Relaxed structures from a DFT study of an N dangling bond (backed by two Si and one Ga) near the interface of Si3N4 on the polar faces of Al0.25Ga0.75N

They can include metastable forms and reference structures, such as a clean host or a free molecule. Learned potentials proposed many of the starting structures, and made any amorphous part.

A periodic cell (Al40Ga110H41N292Si100, charge +1), relaxed in HSE06:
583
Lattice="11.0371 11.4701 0 -11.9201 11.4701 0 -0.3003 -0.2072 23.7841" pbc="T T T"
H -4.179 10.317 0.022
H 7.338 10.289 0.018
N 0.039 6.635 0.529
N -1.725 12.674 0.475
N 9.757 12.673 0.471
N -0.406 18.104 0.538
N -2.308 4.411 0.671
N -2.75 15.883 0.681
N 0.751 3.526 0.834
N 2.124 8.902 0.845
N -0.916 9.684 0.828
N -7.174 11.078 0.772
N 4.302 11.08 0.76
N 6.551 13.45 0.795
N -4.93 13.452 0.803
N -8.089 14.186 0.833
N 3.389 14.188 0.825
N 0.306 14.995 0.836
N -5.833 16.498 0.769
N 5.646 16.496 0.757
N 1.682 20.371 0.85
N -1.355 21.152 0.833
N -3.173 7.374 0.918
N -6.235 8.043 0.916
N 5.247 8.044 0.919
N -3.614 18.843 0.926
N 3.101 5.808 0.965
N -4.007 10.422 1.01
N 7.478 10.417 1.008
N -10.283 11.886 0.96
N 1.194 11.889 0.956
N 2.656 17.278 0.961
Ga -3.179 13.971 1.249
Ga 8.303 13.969 1.24
Ga -1.338 7.86 1.333
Al -2.227 10.97 1.323
Al 9.256 10.971 1.325
Ga -1.781 19.331 1.343
Al 0.407 1.681 1.355
Ga -0.529 4.875 1.39
Ga -3.646 5.575 1.437
Ga 1.788 7.052 1.373
Al 0.84 10.191 1.423
Ga -5.382 11.745 1.425
Ga 6.1 11.74 1.411
Ga -8.557 12.365 1.439
Ga 2.921 12.366 1.432
Al -0.037 13.15 1.357
Ga -6.234 14.662 1.402
Ga 5.247 14.66 1.392
Ga -0.971 16.344 1.399
Ga -4.089 17.045 1.45
Ga 1.346 18.523 1.377
Al 0.399 21.661 1.43
Ga 2.579 4.097 1.459
Al 4.763 6.271 1.459
Ga -4.491 8.631 1.545
Ga -7.578 9.33 1.498
Ga 3.902 9.332 1.492
Ga 2.136 15.567 1.458
Al 4.321 17.739 1.451
Ga 6.99 8.631 1.553
N -2.683 2.513 3.249
N -2.248 10.937 3.239
N 9.233 10.935 3.242
N 0.361 1.756 3.273
N -0.513 4.846 3.304
N -1.373 7.84 3.293
N 0.865 10.075 3.33
N -0.082 13.226 3.273
N -3.126 13.985 3.256
N -0.955 16.316 3.312
N -1.815 19.31 3.301
N 0.422 21.545 3.337
N 2.578 4.053 3.406
N -3.65 5.546 3.361
N -6.65 6.327 3.373
N 4.83 6.327 3.379
N 1.735 7.112 3.371
N -7.579 9.32 3.424
N 3.902 9.32 3.419
N -5.391 11.674 3.374
N 6.09 11.671 3.363
N -8.424 12.424 3.386
N 3.056 12.424 3.379
N -6.256 14.791 3.362
N 5.223 14.789 3.351
N 2.136 15.523 3.405
N -4.091 17.017 3.373
N 1.292 18.582 3.374
N -4.527 8.612 3.453
N 6.954 8.611 3.46
Ga -1.376 1.241 3.942
Ga -2.273 4.285 3.946
Al 3.044 5.828 3.92
Ga -0.928 9.646 3.93
Ga -10.231 11.916 3.919
Ga 1.249 11.915 3.912
Ga -1.82 12.712 3.944
Ga -4.919 13.482 3.931
Ga 6.561 13.479 3.92
Al 2.602 17.299 3.919
Ga -1.37 21.115 3.94
Ga 0.805 3.52 3.963
Ga -0.03 6.606 3.99
Ga -3.145 7.34 3.974
Al -6.26 8.077 4.013
Al 5.22 8.077 4.017
Al 2.143 8.852 3.996
Ga -4.022 10.433 3.97
Ga 7.458 10.434 3.971
Ga -7.131 11.142 4.037
Ga 4.35 11.142 4.03
Ga -8.015 14.224 3.99
Ga 3.466 14.223 3.983
Ga 0.364 14.989 3.965
Ga -2.715 15.755 3.956
Al -5.828 16.524 3.981
Al 5.651 16.524 3.969
Ga -0.472 18.076 3.997
Ga -3.584 18.809 3.989
Al 1.7 20.322 4.002
N 3.006 5.838 5.849
N 2.562 17.311 5.85
N -1.374 1.221 5.896
N 0.781 3.539 5.92
N -2.22 4.295 5.897
N -5.364 5.038 5.855
N -0.025 6.554 5.941
N -3.137 7.356 5.911
N -6.281 8.127 5.893
N 5.201 8.124 5.897
N -9.31 8.846 5.905
N 2.171 8.848 5.898
N -0.937 9.647 5.883
N 7.431 10.449 5.925
N -4.05 10.451 5.923
N -10.221 11.925 5.895
N 1.259 11.926 5.888
N -1.818 12.694 5.898
N -4.924 13.425 5.907
N 6.555 13.422 5.895
N -8.02 14.216 5.933
N 3.461 14.215 5.927
N 0.339 15.009 5.922
N -2.661 15.764 5.908
N -5.803 16.509 5.868
N -0.467 18.022 5.947
N -3.574 18.823 5.928
N -1.379 21.111 5.894
N -7.105 11.125 5.989
N 4.377 11.124 5.983
Ga -2.709 2.493 6.508
Ga 2.574 4.048 6.521
Al -0.489 4.797 6.52
Ga -3.597 5.553 6.492
Ga -6.696 6.317 6.507
Ga 4.78 6.315 6.516
Al 1.729 7.089 6.488
Ga -1.359 7.868 6.529
Ga -4.496 8.64 6.501
Ga 6.984 8.638 6.507
Al -7.579 9.36 6.524
Al 3.902 9.359 6.521
Ga 0.839 10.141 6.543
Ga -2.262 10.911 6.542
Ga 9.219 10.91 6.547
Al -5.367 11.679 6.532
Al 6.114 11.678 6.528
Ga -3.151 13.965 6.52
Ga -6.247 14.723 6.534
Ga 5.237 14.724 6.523
Ga 2.137 15.517 6.512
Al -0.931 16.267 6.524
Ga -4.037 17.02 6.509
Al 1.283 18.559 6.496
Ga -1.795 19.334 6.549
Ga 0.392 1.734 6.557
Ga -10.641 10.142 6.553
Ga -8.463 12.43 6.565
Ga 3.018 12.428 6.556
Ga -0.049 13.2 6.552
N -0.478 4.784 8.418
N -3.641 5.548 8.429
N 1.735 7.089 8.38
N -4.525 8.621 8.447
N -7.553 9.322 8.417
N 3.933 9.32 8.413
N -5.377 11.68 8.438
N 6.106 11.679 8.435
N -0.918 16.25 8.422
N 1.283 18.556 8.392
N 0.425 1.694 8.53
N -2.711 2.495 8.453
N 2.619 4.002 8.484
N -6.64 6.311 8.468
N 4.837 6.307 8.478
N -1.365 7.903 8.472
N 6.958 8.616 8.454
N -10.627 10.182 8.531
N 0.855 10.184 8.519
N -2.26 10.908 8.497
N 9.223 10.902 8.503
N -8.491 12.465 8.529
N 2.989 12.462 8.521
N -0.016 13.161 8.526
N -3.151 13.968 8.47
N -6.281 14.746 8.494
N 5.203 14.748 8.483
N 2.183 15.472 8.475
N -4.075 17.009 8.453
N -1.793 19.361 8.5
Ga -2.27 4.304 9.024
Al -5.36 5.028 9.041
Ga -0.03 6.596 9.022
Ga -3.157 7.353 9.011
Al -6.247 8.086 9.023
Al 5.233 8.081 9.028
Ga -2.696 15.771 9.047
Ga -3.594 18.822 9.021
Ga -1.381 1.228 9.107
Ga 0.851 3.51 9.129
Ga 3.03 5.809 9.089
Ga -9.319 8.848 9.114
Ga 2.163 8.85 9.104
Ga -4.046 10.402 9.08
Ga 7.436 10.4 9.085
Ga -7.163 11.127 9.063
Ga 4.32 11.126 9.056
Ga -1.821 12.695 9.108
Ga -4.934 13.461 9.091
Ga 6.551 13.463 9.084
Al -8.017 14.222 9.103
Al 3.471 14.218 9.082
Ga 0.414 14.977 9.107
Al -5.805 16.493 9.05
Ga 2.595 17.284 9.073
Ga -0.468 18.043 9.059
Ga -0.91 9.683 9.182
Al -10.196 11.917 9.169
Al 1.285 11.915 9.163
Ga -1.352 21.15 9.202
N -2.273 4.308 10.949
N -5.339 4.996 10.938
N -0.009 6.635 10.948
N -3.129 7.376 10.921
N -6.259 8.083 10.913
N 5.225 8.076 10.919
N -5.776 16.457 10.946
N -3.557 18.839 10.932
N 2.976 5.837 11.039
N -4.042 10.405 11.047
N -7.209 11.039 11.005
N 4.273 11.04 10.998
N -8.01 14.228 11.005
N 3.481 14.223 10.984
N -2.678 15.768 10.991
N 2.544 17.312 11.017
N -0.443 18.046 11.01
N -1.402 1.284 11.053
N 0.828 3.49 11.128
N -9.299 8.789 11.088
N 2.187 8.802 11.075
N 7.439 10.399 11.051
N -10.228 11.91 11.094
N 1.251 11.916 11.097
N -1.834 12.752 11.062
N -4.873 13.442 11.065
N 6.607 13.444 11.059
N 0.411 14.948 11.102
N -0.912 9.744 11.204
N -1.358 21.195 11.235
Ga -0.501 4.859 11.525
Ga -6.679 6.272 11.543
Al 0.361 1.702 11.648
Al -2.681 2.574 11.574
Ga -3.605 5.614 11.576
Ga 4.795 6.261 11.556
Ga -1.374 7.89 11.599
Ga -4.488 8.589 11.561
Ga 6.997 8.582 11.564
Al -7.547 9.258 11.598
Al 3.936 9.257 11.594
Ga -5.451 11.628 11.592
Ga 6.032 11.631 11.58
Al -0.068 13.179 11.634
Al -3.126 14.027 11.573
Ga -6.245 14.688 11.63
Ga 5.242 14.696 11.609
Ga -0.897 16.265 11.602
Ga -4.04 17.074 11.558
Ga -1.799 19.332 11.616
Al 1.677 7.068 11.674
Ga -2.337 11.008 11.737
Ga -8.44 12.429 11.705
Ga 3.047 12.428 11.693
Ga 2.19 15.522 11.711
Al 1.251 18.521 11.693
Ga 2.61 4.053 11.78
Ga 9.137 11.019 11.753
Ga -10.53 10.107 11.871
Ga 0.949 10.107 11.858
H 0.242 1.504 13.226
H -0.186 13.171 13.232
H -8.203 12.584 13.289
H 3.28 12.607 13.276
N -2.532 2.95 13.378
N -6.466 6.108 13.445
N -5.821 11.488 13.427
N 5.651 11.496 13.412
N -2.984 14.388 13.385
N -0.677 5.203 13.452
N -3.399 5.77 13.493
N 5.029 6.092 13.455
N 1.387 7.175 13.545
N -1.491 7.817 13.493
N 7 8.244 13.452
N -4.5 8.28 13.452
N -3.802 17.211 13.464
N -1.882 19.121 13.499
N -7.418 8.69 13.557
N 4.055 8.689 13.551
N 2.488 15.799 13.586
N 0.984 18.592 13.577
N 2.951 4.283 13.658
N -6.346 14.599 13.739
N 5.102 14.617 13.732
N -0.961 16.434 13.721
N -9.913 9.814 13.821
N 1.559 9.86 13.817
N -2.894 11.461 13.816
N 8.576 11.481 13.809
H -0.015 4.539 13.878
Si -2.322 4.569 13.926
H -7.209 9.625 13.941
H 4.272 9.621 13.938
Si -3.084 7.411 14.006
Si -5.989 7.616 14.041
Si 5.489 7.608 14.038
H -0.314 14.509 13.998
H -5.378 14.853 13.956
H 6.067 14.881 13.959
Si -2.813 15.984 13.955
Si -3.509 18.844 14.014
Si -0.217 6.846 14.112
Si -7.369 16.118 14.217
Si 4.091 16.134 14.191
Si -0.59 18.24 14.186
H 0.454 2.65 14.304
Si 2.37 8.369 14.312
Si 1.952 19.817 14.321
H -2.158 10.961 14.367
H 9.312 10.993 14.367
Si 5.16 12.831 14.425
Si -4.525 11.175 14.49
Si 6.951 11.212 14.48
Si -6.308 12.815 14.458
Si -3.078 13.163 14.554
Si 8.398 13.207 14.565
N -0.258 15.382 14.572
N 0.556 3.389 15.008
Si 1.65 15.518 15.004
Si 2.174 3.911 15.124
Si -10.582 10.596 15.115
Si 0.867 10.649 15.095
N 6.809 12.875 15.133
N -4.645 12.842 15.155
N 1.02 12.343 15.342
N -10.391 12.268 15.379
N -0.832 10.687 15.539
N -1.249 22.12 15.532
N -2.273 4.318 15.592
N -2.914 15.789 15.634
N 5.672 7.669 15.75
N -3.018 7.86 15.713
N 4.176 12.007 15.735
N -1.766 13.39 15.712
N -8.553 14.219 15.706
N 2.745 14.289 15.668
N -3.466 19.329 15.71
N -1.379 1.84 15.763
N -5.794 7.651 15.755
N -4.898 10.175 15.794
N 6.563 10.198 15.771
N -7.259 11.948 15.771
N -0.389 6.796 15.863
N -7.219 16.311 15.948
N 4.194 16.317 15.922
N -0.845 18.269 15.906
Si -0.86 3.462 16.023
N -8.675 8.039 16.011
N 2.783 8.074 16.005
Si -1.467 15.031 16.026
Si -0.097 0.811 16.131
Si -8.897 12.658 16.142
Si 2.524 12.704 16.1
H -2.438 5.107 16.201
N 1.944 5.263 16.248
Si -0.56 12.307 16.155
H -3.135 16.601 16.193
N 1.438 16.758 16.21
Si -4.448 8.587 16.295
Si 7.016 8.61 16.277
Si -1.674 7.589 16.746
Si -7.109 7.938 16.746
Si 4.353 7.953 16.741
N 1.277 10.088 16.734
N -10.203 10.013 16.753
Si -6.214 10.872 16.781
Si 5.242 10.905 16.753
Si -7.391 14.822 16.841
Si 3.982 14.833 16.809
Si -2.138 19.07 16.767
H -5.507 13.535 16.935
H 5.9 13.592 16.904
Si 0.487 5.758 17.002
Si 2.944 16.898 17.033
Si 0.018 17.247 17.03
Si 3.436 5.404 17.053
Si -0.378 10.224 17.152
Si -0.813 21.676 17.155
Si 2.49 9.197 17.427
N -7.245 9.581 17.375
N 4.221 9.612 17.351
N -0.858 15.682 17.437
N -0.413 4.223 17.463
Si -8.975 9.161 17.456
N 5.151 13.859 17.548
N -6.238 13.838 17.581
H -4.673 6.065 17.692
H -5.109 17.53 17.692
N -1.176 8.928 17.784
N -9.335 12.836 17.785
N 2.13 12.856 17.759
N -1.636 20.396 17.796
N -0.147 0.322 17.857
N -2.081 6.442 17.941
N 4.045 6.72 17.942
N -0.615 11.811 17.86
N 3.579 18.183 17.945
N -4.406 8.773 18.008
N 7.068 8.796 17.992
N -5.091 11.598 18.036
N 6.371 11.628 18.008
N 2.968 15.51 18.035
N -2.525 17.905 17.953
N 3.492 4.017 18.059
H -9.894 12.102 18.189
H 1.694 12.069 18.212
N 0.596 6.756 18.434
H 8.287 13.628 18.544
N 0.154 18.224 18.456
Si -3.553 6.005 18.646
Si -4.127 10.367 18.732
Si 7.343 10.396 18.714
Si -4.001 17.477 18.661
H -3.273 13.644 18.753
Si -9.247 14.21 18.794
Si 2.193 14.218 18.789
Si -1.422 3.903 18.898
Si -1.877 15.366 18.917
N -1.831 2.223 18.969
Si -6.039 12.761 19.013
Si 5.414 12.777 18.984
N -2.285 13.692 18.972
N -3.131 4.439 19.189
Si -0.915 6.522 19.227
N -9.379 8.851 19.192
N 2.092 8.867 19.163
N -3.573 15.914 19.209
Si -1.365 18.002 19.244
Si -1.12 0.7 19.271
N 8.957 10.696 19.342
Si -1.575 12.163 19.285
N -2.516 10.68 19.35
Si -1.381 9.306 19.485
Si -1.833 20.788 19.494
Si -4.986 8.129 19.572
Si 6.49 8.152 19.557
Si 4.265 6.296 19.666
Si 3.817 17.756 19.667
N 1.307 3.042 19.827
Si 1.595 7.281 19.775
N -6.95 11.407 19.812
N 4.51 11.423 19.789
N 0.829 14.509 19.824
Si 1.154 18.746 19.806
N -0.551 4.987 19.928
N -0.995 16.456 19.92
N -8.093 13.763 19.964
N 3.355 13.782 19.954
N -6.505 16.389 20.027
N 4.964 16.388 20.008
N 2.558 5.879 20.118
N -3.989 6.865 20.1
N -6.596 7.93 20.112
N 4.883 7.948 20.105
N 2.109 17.339 20.136
N -4.438 18.355 20.096
N -1.592 7.784 20.165
N -4.85 9.757 20.171
N 6.623 9.783 20.154
N -5.524 13.967 20.224
N 5.934 13.971 20.192
N -2.04 19.263 20.177
Si -4.385 4.064 20.281
N 1.68 11.806 20.339
Si -4.83 15.542 20.303
N -0.037 9.902 20.43
Si -9.771 10.074 20.427
Si 1.706 10.077 20.411
N -9.789 11.8 20.357
N -0.481 21.374 20.437
Si 1.123 4.67 20.465
Si 0.673 16.138 20.475
Si 4.766 9.761 20.638
Si 3.311 12.22 20.643
Si -7.032 14.847 20.612
Si 4.436 14.853 20.596
Si -6.705 9.746 20.653
Si -8.155 12.206 20.656
Si 1.123 1.61 20.905
Si 0.668 13.077 20.907
N -0.496 0.945 20.992
H -0.397 10.706 20.956
N -0.947 12.407 21.004
H -0.834 22.19 20.951
Si -2.794 7.379 21.319
H 0.139 8.228 21.342
Si -3.247 18.862 21.325
N 0.688 7.371 21.389
N 0.237 18.841 21.403
H -0.307 19.701 21.352
N -8.349 9.896 21.519
N 3.124 9.904 21.505
Si -4.227 10.094 21.77
Si 7.243 10.115 21.757
N -4.139 4.322 22.021
N -3.557 11.75 22.022
N 7.922 11.762 22.017
N -4.584 15.807 22.038
N 0.77 4.835 22.178
N -1.94 6.034 22.208
N -3.287 8.746 22.174
N 8.175 8.762 22.169
N 5.515 10.168 22.237
N 0.313 16.306 22.183
N -2.389 17.51 22.212
N -5.957 10.149 22.254
H -4.362 12.296 22.346
H 7.122 12.311 22.347
N -7.858 12.415 22.332
N 3.61 12.421 22.318
N -7.422 15.118 22.267
N 4.057 15.12 22.255
Si -1.672 1.261 22.376
N 1.663 2.302 22.394
N -1.373 3.039 22.38
H -6.017 6.139 22.385
H 5.447 6.143 22.399
Si -2.121 12.727 22.387
N 1.215 13.777 22.389
N -1.824 14.509 22.383
Si -0.172 6.245 22.489
Si -0.623 17.717 22.503
Si -2.527 4.408 22.681
Si -2.973 15.882 22.694
Si -7.434 10.832 22.807
Si 4.038 10.839 22.795
Si -6.169 16.225 22.799
Si 5.316 16.22 22.787
Si 0.365 3.356 22.895
Si -8.505 13.885 22.898
Si 2.971 13.892 22.89
Si -0.086 14.824 22.898
H 1.891 8.682 23.609
H -1.263 9.461 23.59
H 1.45 20.155 23.614
H -1.699 20.93 23.595
H -3.527 7.332 23.693
H -6.505 7.889 23.681
H 4.981 7.885 23.684
H -3.97 18.793 23.701
